Relaxed structures: Au

The amount of Ni in Au was varied, by putting it in place of one Au atom in cells of 54, 32 and 16 atoms. In each cell the atoms and the lattice relaxed.

Au (Im-3m), relaxed in rev-vdW-DF2 (VASP):
{"group": "Im-3m", "cell": {"a": 3.273}, "sites": [["Au", "2a", 0, 0, 0]]}

Ni substituting for Au in Au (Im-3m), 1.85% Ni, relaxed in r2SCAN (our DFT code):
{"group": "Pm-3m", "cell": {"a": 9.813}, "sites": [["Au", "1b", 0.5, 0.5, 0.5], ["Au", "6e", 0, 0, 0.3365], ["Au", "6f", 0.1664, 0.5, 0.5], ["Au", "8g", 0.1589, 0.1589, 0.1589], ["Au", "8g", 0.3314, 0.3314, 0.3314], ["Au", "12i", 0, 0.3317, 0.3317], ["Au", "12j", 0.1675, 0.1675, 0.5], ["Ni", "1a", 0, 0, 0]]}

Ni substituting for Au in Au (Im-3m), 1.85% Ni, relaxed in PBEsol (our DFT code):
{"group": "Pm-3m", "cell": {"a": 9.707}, "sites": [["Au", "1b", 0.5, 0.5, 0.5], ["Au", "6e", 0, 0, 0.3356], ["Au", "6f", 0.1663, 0.5, 0.5], ["Au", "8g", 0.16, 0.16, 0.16], ["Au", "8g", 0.3316, 0.3316, 0.3316], ["Au", "12i", 0, 0.3319, 0.3319], ["Au", "12j", 0.1672, 0.1672, 0.5], ["Ni", "1a", 0, 0, 0]]}

Ni substituting for Au in Au (Im-3m), 3.12% Ni, relaxed in r2SCAN (our DFT code):
{"group": "Fm-3m", "cell": {"a": 13.065}, "sites": [["Au", "4b", 0, 0, 0.5], ["Au", "8c", 0.25, 0.25, 0.25], ["Au", "24d", 0, 0.25, 0.25], ["Au", "24e", 0, 0, 0.2512], ["Au", "32f", 0.1202, 0.1202, 0.1202], ["Au", "32f", 0.1256, 0.1256, 0.3744], ["Ni", "4a", 0, 0, 0]]}

Ni substituting for Au in Au (Im-3m), 3.12% Ni, relaxed in PBEsol (our DFT code):
{"group": "Fm-3m", "cell": {"a": 12.933}, "sites": [["Au", "4b", 0, 0, 0.5], ["Au", "8c", 0.25, 0.25, 0.25], ["Au", "24d", 0, 0.25, 0.25], ["Au", "24e", 0, 0, 0.2509], ["Au", "32f", 0.1208, 0.1208, 0.1208], ["Au", "32f", 0.1254, 0.1254, 0.3746], ["Ni", "4a", 0, 0, 0]]}

Ni substituting for Au in Au (Im-3m), 6.25% Ni, relaxed in r2SCAN (our DFT code):
{"group": "Pm-3m", "cell": {"a": 6.502}, "sites": [["Au", "1b", 0.5, 0.5, 0.5], ["Au", "3c", 0, 0.5, 0.5], ["Au", "3d", 0, 0, 0.5], ["Au", "8g", 0.2423, 0.2423, 0.2423], ["Ni", "1a", 0, 0, 0]]}

Ni substituting for Au in Au (Im-3m), 6.25% Ni, relaxed in PBEsol (our DFT code):
{"group": "Pm-3m", "cell": {"a": 6.439}, "sites": [["Au", "1b", 0.5, 0.5, 0.5], ["Au", "3c", 0, 0.5, 0.5], ["Au", "3d", 0, 0, 0.5], ["Au", "8g", 0.243, 0.243, 0.243], ["Ni", "1a", 0, 0, 0]]}

Ni substituting for Au in Au (Im-3m), 6.25% Ni, relaxed in rev-vdW-DF2 (VASP):
{"group": "Pm-3m", "cell": {"a": 6.502}, "sites": [["Au", "1b", 0.5, 0.5, 0.5], ["Au", "3c", 0, 0.5, 0.5], ["Au", "3d", 0, 0, 0.5], ["Au", "8g", 0.2429, 0.2429, 0.2429], ["Ni", "1a", 0, 0, 0]]}
